Relaxed point defects in InMg5Sb4 (P2/m)

Each is one defect in a periodic cell, named by the atoms that it adds and removes. Nearby atoms may have rearranged, and its site needn't be the most stable one. Unless it was free, the lattice is the bulk crystal's, which may come from another functional.

One interstitial H atom (HIn2Mg10Sb8), relaxed in r2SCAN with the lattice free:
21
Lattice="0.0526 -4.6728 -7.3984 -0.1054 0.0001 14.7968 -8.0524 9.3457 7.428" pbc="T T T"
Mg -1.322 -2.381 -2.664
Sb -2.744 -0.071 -1.681
In -0.05 -0.071 -0.005
Mg -4.053 2.245 0.004
Sb -1.492 -2.41 1.801
Mg -2.713 -0.071 2.681
H -3.786 -0.071 4.356
Mg -5.403 4.602 4.573
Mg -1.375 -2.434 4.735
Sb -6.648 6.926 5.596
Sb -2.656 -0.071 5.83
Mg -4.105 2.286 7.403
In -7.975 4.602 7.435
Sb -5.45 4.602 9.047
Sb -1.544 -2.405 9.2
Mg -6.798 6.989 10.031
Mg -2.771 -0.071 10.204
Mg -5.728 4.602 11.924
Sb -6.701 6.951 12.994
Sb -5.432 4.602 16.464
Mg -6.851 6.888 17.43
